Relaxed crystal structures

Na2GeO3 (C2/m), relaxed in r2SCAN:
{"group": "C2/m", "cell": {"a": 5.188, "b": 8.984, "c": 5.642, "beta": 108.38}, "sites": [["Ge", "4g", 0, 0.1675, 0], ["Na", "2b", 0, 0.5, 0], ["Na", "2c", 0, 0, 0.5], ["Na", "4h", 0, 0.6565, 0.5], ["O", "4i", 0.1894, 0, 0.1993], ["O", "8j", 0.2582, 0.3104, 0.1995]]}

Tl2GeO3 (Cmc21), relaxed in r2SCAN:
{"group": "Cmc2_1", "cell": {"a": 16.097, "b": 5.573, "c": 5.022}, "sites": [["Tl", "8b", 0.1572, 0.2744, 0], ["Ge", "4a", 0, 0.185, 0.5237], ["O", "8b", 0.0945, 0.3157, 0.455], ["O", "4a", 0, 0.113, 0.8769]]}

Rb2GeO3 (Cmc21), relaxed in r2SCAN:
{"group": "Cmc2_1", "cell": {"a": 12.397, "b": 6.997, "c": 5.569}, "sites": [["Rb", "8b", 0.16, 0.329, 0], ["Ge", "4a", 0, 0.1474, 0.5254], ["O", "8b", 0.1194, 0.2714, 0.4923], ["O", "4a", 0, 0.0619, 0.8361]]}

Tl2GeO3 (Pnma), relaxed in r2SCAN:
{"group": "Pnma", "cell": {"a": 5.019, "b": 16.128, "c": 5.573}, "sites": [["Tl", "8d", 0.7573, 0.0931, 0.0244], ["Ge", "4c", 0.2839, 0.25, 0.9351], ["O", "8d", 0.2158, 0.1556, 0.0655], ["O", "4c", 0.6373, 0.25, 0.8631]]}

Tl2GeO3 (P63/m), relaxed in r2SCAN:
{"group": "P6_3/m", "cell": {"a": 7.318, "c": 16.774}, "sites": [["Tl", "12i", 0.6534, 1.0001, 0.0943], ["Ge", "6h", 0.2753, 0.0328, 0.25], ["O", "12i", 0.3866, 0.0514, 0.1579], ["O", "6h", 0.7572, 0.9703, 0.25]]}

Tl2GeO3 (Cc), relaxed in r2SCAN:
{"group": "Cc", "cell": {"a": 7.419, "b": 7.415, "c": 16.649, "beta": 102.87}, "sites": [["Tl", "4a", 0.9435, 0.3798, 0.157], ["Tl", "4a", 0.7853, 0.3788, 0.8419], ["Tl", "4a", 0.458, 0.364, 0.1574], ["Tl", "4a", 0.3015, 0.3646, 0.8426], ["Ge", "4a", 0.6488, 0.0846, -0.0002], ["Ge", "4a", 0.0853, 0.1479, -0.0003], ["O", "4a", 0.6675, 0.185, 0.0945], ["O", "4a", 0.5746, 0.1863, 0.9052], ["O", "4a", 0.2344, 0.121, 0.0942], ["O", "4a", 0.1385, 0.1192, 0.905], ["O", "4a", 0.5102, 0.8818, -0.0005], ["O", "4a", 0.8828, 0.0095, 0]]}

Tl2GeO3 (Cmce), relaxed in r2SCAN:
{"group": "Cmce", "cell": {"a": 16.229, "b": 4.986, "c": 11.249}, "sites": [["Tl", "16g", 0.1557, 0.7594, 0.1126], ["Ge", "8f", 0, 0.2992, 0.1583], ["O", "16g", 0.0943, 0.2378, 0.094], ["O", "8f", 0, 0.6563, 0.1935]]}

Tl2GeO3 (P212121), relaxed in r2SCAN:
{"group": "P2_12_12_1", "cell": {"a": 4.068, "b": 6.943, "c": 16.458}, "sites": [["Tl", "4a", 0.1199, 0.185, 0.2074], ["Tl", "4a", 0.0962, 0.2228, 0.6023], ["Ge", "4a", -0.2392, 0.6281, 0.5486], ["O", "4a", 0.4098, 0.8998, 0.9632], ["O", "4a", -0.0665, 0.6458, 0.6444], ["O", "4a", 0.4979, 0.3368, 0.9586]]}

Tl2GeO3 (Aem2), relaxed in r2SCAN:
{"group": "Aem2", "cell": {"a": 5.583, "b": 16.248, "c": 5.009}, "sites": [["Tl", "8d", 0.274, 0.0941, 0], ["Ge", "4c", 0.1842, 0.25, 0.5251], ["O", "8d", 0.3138, 0.1563, 0.456], ["O", "4c", 0.1141, 0.25, 0.8798]]}

Tl2GeO3 (P21/c), relaxed in r2SCAN:
{"group": "P2_1/c", "cell": {"a": 8.523, "b": 4.999, "c": 11.231, "beta": 109.27}, "sites": [["Tl", "4e", 0.3138, 0.7599, 0.1909], ["Tl", "4e", 0.6862, 0.7575, 0.0336], ["Ge", "4e", -0.0001, 0.2986, 0.1579], ["O", "4e", 0.19, 0.2374, 0.1407], ["O", "4e", 0.8097, 0.2389, 0.0455], ["O", "4e", 0.0003, 0.6543, 0.1941]]}
